Relaxed crystal structures

BaPbTi2O6 (Amm2), relaxed in r2SCAN:
{"group": "Amm2", "cell": {"a": 3.914, "b": 7.854, "c": 8.493}, "sites": [["Ba", "2a", 0, 0, 0], ["Pb", "2a", 0, 0, 0.4571], ["Ti", "4e", 0.5, 0.2417, 0.736], ["O", "2b", 0.5, 0, 0.2691], ["O", "2b", 0.5, 0, 0.7738], ["O", "4d", 0, 0.2425, 0.271], ["O", "4e", 0.5, 0.2481, 0.5275]]}
